Relaxed structures from a DFT study of C on P's site in free-standing monolayer phosphorene

They can include metastable forms and reference structures, such as a clean host or a free molecule. Learned potentials proposed many of the starting structures, and made any amorphous part.

A slab (CP143, charge -1), relaxed in HSE06:
144
Lattice="19.7035 0 0 0 27.4992 0 0 0 18" pbc="T T F"
P 1.657 2.745 7.819
P 18.05 2.743 7.813
P 4.902 2.723 7.893
P 8.204 2.702 7.927
P 11.498 2.701 7.923
P 14.802 2.722 7.885
P 0.002 4.193 7.875
P 3.286 4.216 7.896
P 6.562 4.17 7.939
P 9.851 4.165 7.941
P 13.141 4.169 7.931
P 16.419 4.214 7.889
P 1.58 25.631 7.946
P 4.925 25.572 7.927
P 14.779 25.574 7.918
P 18.125 25.632 7.943
P 3.276 27.035 7.863
P 16.429 27.037 7.858
P 6.547 27.066 7.916
P 9.851 27.082 7.937
P 13.155 27.067 7.91
P 0.001 27.17 7.918
P 1.641 7.301 7.976
P 4.924 7.299 7.996
P 8.208 7.299 7.991
P 11.495 7.299 7.986
P 14.78 7.3 7.985
P 18.065 7.302 7.972
P 0.001 8.771 8.021
P 3.284 8.768 8.025
P 6.566 8.767 8.025
P 9.851 8.765 8.018
P 13.138 8.767 8.016
P 16.422 8.769 8.016
P 8.207 21.021 8.048
P 11.495 21.021 8.045
P 0.001 22.509 8.03
P 3.275 22.504 8.032
P 6.566 22.49 8.021
P 9.851 22.488 8.012
P 13.136 22.49 8.014
P 16.429 22.503 8.025
P 8.206 25.616 7.955
P 11.496 25.616 7.951
P 1.642 11.877 8.078
P 4.923 11.878 8.075
P 8.208 11.881 8.067
P 11.494 11.881 8.063
P 14.781 11.879 8.067
P 18.064 11.878 8.074
P 0.001 13.347 8.098
P 3.282 13.347 8.097
P 6.565 13.347 8.089
P 9.851 13.348 8.081
P 13.138 13.347 8.082
P 16.423 13.347 8.09
P 1.641 16.455 8.111
P 4.921 16.454 8.105
P 8.206 16.453 8.095
P 11.496 16.453 8.091
P 14.782 16.454 8.097
P 18.064 16.455 8.108
P 0.001 17.925 8.102
P 3.281 17.924 8.101
P 6.564 17.921 8.091
P 9.851 17.919 8.085
P 13.139 17.921 8.085
P 16.423 17.924 8.095
P 1.636 21.035 8.066
P 4.916 21.032 8.06
P 14.788 21.033 8.053
P 18.069 21.034 8.062
C 0.001 0.706 9.389
P 1.405 1.712 9.813
P 18.298 1.714 9.808
P 3.194 0.376 9.908
P 16.51 0.378 9.903
P 14.871 1.87 9.948
P 6.511 0.42 9.98
P 9.853 0.411 10.005
P 13.194 0.419 9.974
P 4.832 1.869 9.955
P 8.185 1.869 9.995
P 11.52 1.869 9.992
P -0.002 4.94 9.992
P 3.275 4.961 10.002
P 6.562 4.967 10.026
P 9.854 4.968 10.024
P 13.143 4.966 10.017
P 16.428 4.961 9.995
P 1.628 6.422 10.032
P 8.208 6.433 10.048
P 11.499 6.433 10.043
P 14.788 6.433 10.043
P 18.073 6.423 10.027
P 4.923 24.831 10.032
P 8.208 24.824 10.043
P 11.497 24.825 10.039
P 14.78 24.832 10.024
P 1.634 24.864 10.047
P 18.068 24.864 10.044
P 4.917 6.433 10.054
P -0.001 9.551 10.118
P 3.284 9.553 10.118
P 6.571 9.559 10.114
P 9.853 9.56 10.106
P 13.135 9.558 10.105
P 16.419 9.553 10.11
P 1.641 11.022 10.141
P 4.925 11.024 10.139
P 8.212 11.029 10.131
P 11.495 11.029 10.127
P 14.779 11.024 10.13
P 18.062 11.022 10.137
P 4.926 20.237 10.148
P 8.212 20.231 10.137
P 11.493 20.231 10.134
P 14.778 20.237 10.141
P -0.001 23.387 10.085
P 3.268 23.38 10.086
P 6.563 23.359 10.075
P 9.853 23.359 10.067
P 13.142 23.359 10.069
P 16.433 23.38 10.079
P -0.001 14.159 10.181
P 3.284 14.159 10.179
P 6.569 14.159 10.17
P 9.853 14.16 10.162
P 13.136 14.159 10.164
P 16.418 14.159 10.173
P 1.642 15.628 10.187
P 4.927 15.629 10.181
P 8.211 15.629 10.17
P 11.495 15.629 10.167
P 14.777 15.629 10.173
P 18.061 15.629 10.183
P -0.001 18.77 10.171
P 3.283 18.769 10.169
P 6.567 18.765 10.159
P 9.853 18.76 10.153
P 13.138 18.765 10.152
P 16.42 18.768 10.163
P 1.641 20.24 10.156
P 18.061 20.24 10.152

A slab (CP143, charge -2, net moment 1 μB), relaxed in r2SCAN+rVV10:
144
Lattice="19.7268 0 0 0 27.5215 0 0 0 18" pbc="T T F"
P 1.658 2.743 7.842
P 18.069 2.744 7.839
P 4.915 2.725 7.919
P 14.812 2.725 7.919
P 0.001 4.192 7.893
P 3.293 4.214 7.915
P 16.435 4.214 7.917
P 4.936 25.599 7.931
P 14.791 25.599 7.931
P 1.585 25.662 7.947
P 18.142 25.662 7.948
P 3.286 27.065 7.88
P 6.562 27.091 7.935
P 13.165 27.092 7.935
P 16.441 27.066 7.883
P 8.218 2.705 7.959
P 11.509 2.704 7.96
P 6.576 4.174 7.965
P 9.864 4.171 7.974
P 13.151 4.173 7.965
P 1.645 7.307 7.977
P 4.936 7.303 8.004
P 8.222 7.301 8.01
P 11.505 7.301 8.01
P 14.791 7.303 8.004
P 18.082 7.306 7.978
P 0 8.774 8.014
P 3.293 8.772 8.017
P 6.579 8.77 8.028
P 9.864 8.769 8.029
P 13.148 8.77 8.028
P 16.434 8.772 8.017
P 1.646 11.884 8.047
P 18.082 11.884 8.047
P 8.221 21.039 8.023
P 11.506 21.039 8.023
P 1.641 21.052 8.029
P 4.928 21.052 8.027
P 14.799 21.052 8.027
P 18.086 21.052 8.028
P 0 22.524 8.005
P 3.283 22.521 8.008
P 6.58 22.509 8.005
P 9.863 22.508 8.002
P 13.147 22.509 8.005
P 16.444 22.521 8.008
P 8.22 25.64 7.965
P 11.507 25.64 7.966
P 9.864 27.108 7.962
P 0.001 27.197 7.951
P 4.935 11.884 8.051
P 8.222 11.885 8.052
P 11.505 11.885 8.052
P 14.792 11.884 8.051
P 0 13.351 8.058
P 3.291 13.351 8.058
P 6.579 13.352 8.058
P 9.864 13.354 8.057
P 13.148 13.352 8.058
P 16.436 13.351 8.059
P 1.645 16.466 8.06
P 4.934 16.465 8.058
P 8.22 16.463 8.056
P 11.507 16.463 8.057
P 14.793 16.465 8.059
P 18.082 16.466 8.06
P 0 17.934 8.053
P 3.29 17.934 8.053
P 6.578 17.932 8.05
P 9.864 17.931 8.05
P 13.149 17.932 8.05
P 16.437 17.934 8.053
C 0.001 0.699 9.44
P 3.204 0.375 9.941
P 16.524 0.377 9.943
P 1.413 1.711 9.854
P 18.316 1.712 9.851
P 6.522 0.417 10.023
P 13.205 0.417 10.023
P 4.843 1.869 9.998
P 8.196 1.867 10.047
P 11.531 1.867 10.048
P 14.883 1.869 9.998
P 0 4.953 10.022
P 3.278 4.97 10.034
P 16.45 4.97 10.035
P 4.931 24.838 10.047
P 14.796 24.838 10.047
P 9.863 0.408 10.057
P 6.57 4.976 10.069
P 9.864 4.977 10.079
P 13.157 4.976 10.069
P 1.632 6.434 10.053
P 4.923 6.442 10.085
P 8.217 6.443 10.095
P 11.511 6.443 10.095
P 14.805 6.441 10.085
P 18.095 6.435 10.055
P 0 9.568 10.122
P 3.289 9.57 10.123
P 6.579 9.575 10.133
P 9.864 9.577 10.137
P 13.149 9.575 10.133
P 16.439 9.57 10.123
P 1.644 11.039 10.134
P 4.932 11.041 10.141
P 8.221 11.046 10.147
P 11.506 11.046 10.147
P 14.795 11.041 10.141
P 18.083 11.039 10.134
P 0 18.777 10.14
P 3.289 18.775 10.142
P 6.576 18.773 10.143
P 9.864 18.767 10.146
P 13.151 18.773 10.143
P 16.438 18.775 10.142
P 1.645 20.246 10.13
P 4.933 20.244 10.13
P 8.222 20.238 10.131
P 11.505 20.238 10.131
P 14.794 20.245 10.13
P 18.082 20.246 10.13
P 0 23.393 10.081
P 3.275 23.387 10.085
P 6.572 23.366 10.087
P 9.863 23.366 10.088
P 13.155 23.366 10.087
P 16.452 23.387 10.085
P 8.218 24.833 10.07
P 11.509 24.833 10.07
P 1.637 24.871 10.054
P 18.091 24.871 10.054
P 0 14.173 10.154
P 3.29 14.173 10.155
P 6.578 14.174 10.159
P 9.864 14.175 10.161
P 13.149 14.174 10.159
P 16.437 14.173 10.156
P 1.645 15.642 10.155
P 4.934 15.643 10.157
P 8.22 15.644 10.16
P 11.507 15.644 10.16
P 14.793 15.643 10.157
P 18.082 15.642 10.155

A slab (CP143, charge +1), relaxed in rev-vdW-DF2:
144
Lattice="19.8523 0 0 0 27.2467 0 0 0 18" pbc="T T F"
P 4.976 25.337 7.844
P 14.877 25.337 7.843
P 3.324 26.837 7.811
P 16.529 26.837 7.81
P 1.661 2.742 7.865
P 4.943 2.689 7.932
P 14.91 2.689 7.93
P 18.192 2.741 7.864
P 0 4.202 7.912
P 0 22.295 7.933
P 3.302 22.296 7.93
P 6.62 22.3 7.928
P 9.926 22.304 7.929
P 13.233 22.3 7.927
P 16.55 22.295 7.929
P 1.624 25.395 7.853
P 8.274 25.383 7.89
P 11.578 25.383 7.89
P 18.229 25.395 7.853
P 6.607 26.864 7.879
P 9.926 26.882 7.907
P 13.245 26.864 7.878
P 8.265 2.665 7.959
P 11.587 2.665 7.958
P 3.311 4.205 7.971
P 6.615 4.165 7.989
P 9.926 4.156 7.99
P 13.237 4.165 7.988
P 16.542 4.205 7.97
P 1.66 7.205 8.044
P 4.966 7.195 8.047
P 8.273 7.191 8.04
P 11.579 7.191 8.04
P 14.886 7.195 8.046
P 18.192 7.205 8.044
P 0 8.684 8.024
P 3.315 8.689 8.037
P 6.62 8.687 8.048
P 13.232 8.687 8.047
P 16.538 8.69 8.036
P 8.27 16.277 8.046
P 11.582 16.277 8.046
P 0 17.768 8.049
P 3.309 17.768 8.042
P 6.616 17.771 8.032
P 9.926 17.77 8.028
P 13.236 17.771 8.031
P 16.543 17.768 8.041
P 1.651 20.806 7.973
P 4.961 20.81 7.97
P 8.274 20.806 7.966
P 11.578 20.806 7.966
P 14.891 20.81 7.969
P 18.201 20.806 7.973
P 0 26.892 7.98
P 9.926 8.686 8.05
P 1.656 11.746 8.058
P 4.965 11.741 8.057
P 8.273 11.739 8.054
P 11.579 11.739 8.054
P 14.887 11.741 8.056
P 18.197 11.746 8.057
P 0 13.232 8.058
P 3.311 13.233 8.057
P 6.619 13.234 8.057
P 9.926 13.235 8.055
P 13.233 13.234 8.056
P 16.541 13.233 8.057
P 1.654 16.282 8.06
P 4.963 16.278 8.052
P 14.889 16.277 8.051
P 18.199 16.282 8.06
C 0 0.712 9.425
P 3.236 0.32 9.922
P 16.617 0.32 9.922
P 1.439 1.682 9.913
P 18.414 1.682 9.913
P 6.567 0.365 10.019
P 9.926 0.362 10.047
P 13.286 0.365 10.018
P 4.878 1.851 10.034
P 14.974 1.851 10.032
P 0 23.146 10.04
P 3.294 23.142 10.037
P 6.614 23.123 10.036
P 9.926 23.124 10.041
P 13.239 23.123 10.036
P 16.558 23.142 10.036
P 1.647 24.638 9.999
P 4.96 24.617 9.99
P 8.269 24.616 10.02
P 11.584 24.616 10.02
P 14.893 24.617 9.989
P 18.205 24.638 9.999
P 8.247 1.851 10.068
P 11.606 1.851 10.067
P 0 4.901 10.082
P 3.303 4.91 10.125
P 6.613 4.894 10.133
P 9.926 4.89 10.132
P 13.239 4.894 10.132
P 16.549 4.91 10.124
P 6.619 18.586 10.145
P 9.926 18.581 10.141
P 13.234 18.586 10.144
P 1.657 20.077 10.116
P 4.965 20.082 10.112
P 8.274 20.079 10.11
P 11.578 20.079 10.11
P 14.888 20.082 10.112
P 18.195 20.077 10.115
P 1.645 6.391 10.157
P 4.964 6.397 10.166
P 8.272 6.387 10.157
P 11.581 6.387 10.157
P 14.888 6.397 10.164
P 18.207 6.391 10.156
P 0 9.462 10.159
P 3.311 9.463 10.168
P 6.62 9.461 10.177
P 9.926 9.46 10.179
P 13.232 9.461 10.177
P 16.541 9.463 10.167
P 1.654 10.949 10.179
P 18.198 10.948 10.179
P 4.966 10.955 10.181
P 8.273 10.957 10.18
P 11.579 10.957 10.179
P 14.887 10.955 10.181
P 0 14.014 10.183
P 3.312 14.014 10.183
P 6.62 14.015 10.182
P 9.926 14.016 10.18
P 13.232 14.014 10.182
P 16.54 14.014 10.182
P 1.656 15.502 10.19
P 4.966 15.508 10.184
P 8.272 15.512 10.178
P 11.58 15.512 10.178
P 14.887 15.508 10.183
P 18.196 15.503 10.19
P 0 18.591 10.161
P 3.312 18.588 10.154
P 16.54 18.588 10.153

A slab (CP143, net moment 1 μB), relaxed in rev-vdW-DF2:
144
Lattice="19.8523 0 0 0 27.2467 0 0 0 18" pbc="T T F"
P 1.664 2.723 7.825
P 18.188 2.723 7.825
P 3.318 26.825 7.818
P 16.534 26.825 7.819
P 4.944 2.681 7.91
P 8.267 2.66 7.95
P 14.909 2.681 7.91
P 0 4.191 7.87
P 3.313 4.199 7.926
P 16.539 4.2 7.927
P 0 22.306 7.949
P 4.975 25.328 7.873
P 14.878 25.329 7.873
P 1.616 25.384 7.881
P 8.274 25.374 7.923
P 11.579 25.374 7.923
P 18.237 25.384 7.881
P 0 26.906 7.949
P 6.606 26.854 7.896
P 9.926 26.871 7.928
P 13.246 26.854 7.896
P 11.585 2.66 7.95
P 6.615 4.157 7.965
P 9.926 4.151 7.976
P 13.237 4.157 7.966
P 1.659 7.212 7.991
P 4.967 7.203 8.012
P 8.273 7.198 8.021
P 11.579 7.198 8.021
P 14.886 7.203 8.012
P 18.193 7.212 7.991
P 0 8.698 7.998
P 3.316 8.7 8.013
P 6.621 8.694 8.034
P 9.926 8.692 8.04
P 13.231 8.694 8.034
P 16.537 8.7 8.013
P 1.656 11.745 8.037
P 4.966 11.742 8.046
P 14.886 11.742 8.046
P 18.196 11.745 8.037
P 0 13.235 8.04
P 3.312 13.236 8.045
P 16.54 13.236 8.045
P 1.655 16.281 8.041
P 4.964 16.279 8.044
P 8.271 16.279 8.048
P 11.581 16.279 8.048
P 14.888 16.279 8.044
P 18.198 16.281 8.041
P 0 17.771 8.029
P 3.31 17.771 8.029
P 6.617 17.773 8.032
P 9.926 17.771 8.035
P 13.235 17.773 8.032
P 16.542 17.771 8.029
P 1.652 20.814 7.982
P 4.959 20.819 7.987
P 8.273 20.81 7.99
P 11.579 20.81 7.99
P 14.893 20.819 7.987
P 18.2 20.814 7.982
P 3.302 22.309 7.955
P 6.621 22.305 7.958
P 9.926 22.306 7.962
P 13.232 22.305 7.958
P 16.55 22.309 7.955
P 8.273 11.742 8.054
P 11.579 11.742 8.054
P 6.62 13.236 8.054
P 9.926 13.236 8.058
P 13.232 13.236 8.054
C 0 0.712 9.411
P 3.23 0.329 9.923
P 16.622 0.329 9.923
P 1.437 1.7 9.878
P 18.416 1.7 9.877
P 6.563 0.378 10.025
P 13.289 0.378 10.026
P 4.872 1.859 10.015
P 14.98 1.859 10.015
P 0 4.892 10.035
P 1.644 24.643 10.024
P 4.957 24.618 10.021
P 14.895 24.618 10.02
P 18.208 24.643 10.025
P 9.926 0.375 10.059
P 8.245 1.861 10.063
P 11.607 1.861 10.063
P 3.296 4.904 10.076
P 6.608 4.896 10.104
P 9.926 4.894 10.113
P 13.245 4.896 10.105
P 16.556 4.904 10.077
P 1.642 6.391 10.1
P 4.955 6.395 10.126
P 8.268 6.387 10.134
P 11.585 6.387 10.134
P 14.897 6.395 10.126
P 18.211 6.392 10.1
P 0 9.456 10.134
P 3.307 9.457 10.147
P 16.545 9.457 10.147
P 0 18.579 10.145
P 3.308 18.578 10.145
P 6.614 18.578 10.147
P 13.238 18.578 10.147
P 16.545 18.578 10.145
P 1.654 20.071 10.119
P 4.96 20.074 10.124
P 8.272 20.07 10.128
P 11.581 20.07 10.128
P 14.892 20.074 10.124
P 18.198 20.071 10.119
P 0 23.142 10.056
P 3.292 23.14 10.063
P 6.61 23.122 10.066
P 9.926 23.123 10.073
P 13.242 23.122 10.066
P 16.56 23.14 10.063
P 8.268 24.614 10.054
P 11.585 24.614 10.054
P 6.617 9.458 10.164
P 9.926 9.458 10.17
P 13.236 9.458 10.165
P 1.652 10.948 10.156
P 18.2 10.948 10.156
P 4.961 10.952 10.167
P 8.272 10.954 10.176
P 11.581 10.954 10.176
P 14.891 10.952 10.167
P 0 14.014 10.166
P 3.308 14.014 10.17
P 6.617 14.015 10.179
P 9.926 14.018 10.182
P 13.236 14.015 10.179
P 16.544 14.014 10.17
P 1.654 15.506 10.169
P 4.962 15.509 10.173
P 8.27 15.511 10.177
P 11.582 15.511 10.177
P 14.891 15.509 10.173
P 18.199 15.506 10.169
P 9.926 18.574 10.151

A slab (CP143, charge -1), relaxed in rev-vdW-DF2:
144
Lattice="19.8523 0 0 0 27.2467 0 0 0 18" pbc="T T F"
P 1.668 2.721 7.816
P 18.184 2.721 7.815
P 3.303 26.819 7.836
P 16.549 26.819 7.836
P 4.938 2.689 7.907
P 14.914 2.689 7.907
P 0 4.188 7.902
P 3.312 4.211 7.921
P 16.54 4.211 7.921
P 0 22.321 7.943
P 4.966 25.33 7.887
P 14.887 25.33 7.886
P 1.597 25.385 7.903
P 8.27 25.375 7.928
P 11.582 25.375 7.928
P 18.256 25.385 7.903
P 0 26.944 7.899
P 6.6 26.851 7.9
P 9.926 26.867 7.93
P 13.253 26.851 7.899
P 8.268 2.664 7.953
P 11.585 2.664 7.953
P 6.614 4.157 7.97
P 9.926 4.153 7.98
P 13.239 4.157 7.97
P 1.654 7.212 7.982
P 4.963 7.206 8.018
P 8.271 7.205 8.029
P 11.581 7.205 8.028
P 14.889 7.206 8.018
P 18.199 7.212 7.982
P 0 8.704 8.03
P 3.311 8.701 8.036
P 13.235 8.697 8.05
P 16.541 8.701 8.035
P 1.655 11.736 8.046
P 18.198 11.736 8.046
P 1.654 16.276 8.031
P 4.962 16.276 8.035
P 8.27 16.276 8.037
P 11.582 16.276 8.037
P 14.891 16.276 8.034
P 18.198 16.276 8.031
P 0 17.77 8.011
P 3.308 17.77 8.014
P 6.616 17.769 8.018
P 9.926 17.767 8.021
P 13.237 17.769 8.017
P 16.544 17.77 8.014
P 1.651 20.824 7.979
P 4.955 20.828 7.983
P 8.272 20.814 7.983
P 11.58 20.814 7.983
P 14.897 20.828 7.983
P 18.201 20.824 7.979
P 3.3 22.322 7.956
P 6.619 22.309 7.956
P 9.926 22.307 7.956
P 13.233 22.309 7.956
P 16.552 22.322 7.955
P 6.617 8.697 8.05
P 9.926 8.695 8.053
P 4.963 11.737 8.056
P 8.272 11.739 8.062
P 11.58 11.739 8.062
P 14.889 11.737 8.055
P 0 13.229 8.053
P 3.309 13.23 8.056
P 6.616 13.23 8.06
P 9.926 13.232 8.061
P 13.236 13.23 8.06
P 16.544 13.23 8.055
C 0 0.693 9.414
P 3.218 0.339 9.935
P 16.635 0.339 9.935
P 1.415 1.702 9.854
P 18.438 1.702 9.854
P 6.557 0.387 10.023
P 13.295 0.387 10.023
P 4.864 1.861 10.01
P 14.988 1.861 10.009
P 1.641 24.645 10.042
P 4.957 24.616 10.031
P 14.896 24.616 10.03
P 18.211 24.645 10.042
P 9.926 0.377 10.057
P 8.246 1.86 10.061
P 11.607 1.86 10.061
P 0 4.88 10.073
P 3.292 4.896 10.077
P 6.606 4.896 10.108
P 9.926 4.897 10.115
P 13.246 4.896 10.107
P 16.561 4.896 10.077
P 1.639 6.388 10.095
P 4.95 6.389 10.129
P 8.266 6.386 10.137
P 11.586 6.386 10.137
P 14.902 6.389 10.129
P 18.213 6.388 10.094
P 0 18.577 10.127
P 3.306 18.577 10.129
P 6.613 18.575 10.131
P 9.926 18.57 10.135
P 13.239 18.575 10.131
P 16.547 18.577 10.129
P 1.653 20.073 10.115
P 4.959 20.071 10.116
P 8.272 20.064 10.117
P 11.581 20.064 10.117
P 14.893 20.071 10.116
P 18.2 20.073 10.115
P 0 23.138 10.054
P 3.291 23.14 10.067
P 6.609 23.12 10.066
P 9.926 23.121 10.068
P 13.243 23.12 10.065
P 16.562 23.14 10.066
P 8.268 24.61 10.056
P 11.585 24.61 10.055
P 0 9.452 10.171
P 3.305 9.453 10.172
P 6.617 9.46 10.179
P 9.926 9.461 10.181
P 13.236 9.46 10.179
P 16.548 9.453 10.171
P 1.652 10.949 10.17
P 18.201 10.949 10.17
P 4.958 10.95 10.178
P 8.271 10.956 10.185
P 11.581 10.955 10.184
P 14.894 10.95 10.178
P 0 14.019 10.176
P 3.307 14.02 10.177
P 6.615 14.021 10.18
P 9.926 14.023 10.18
P 13.237 14.021 10.179
P 16.546 14.02 10.177
P 1.653 15.515 10.163
P 4.96 15.515 10.166
P 8.27 15.516 10.168
P 11.583 15.516 10.168
P 14.892 15.515 10.166
P 18.199 15.515 10.163
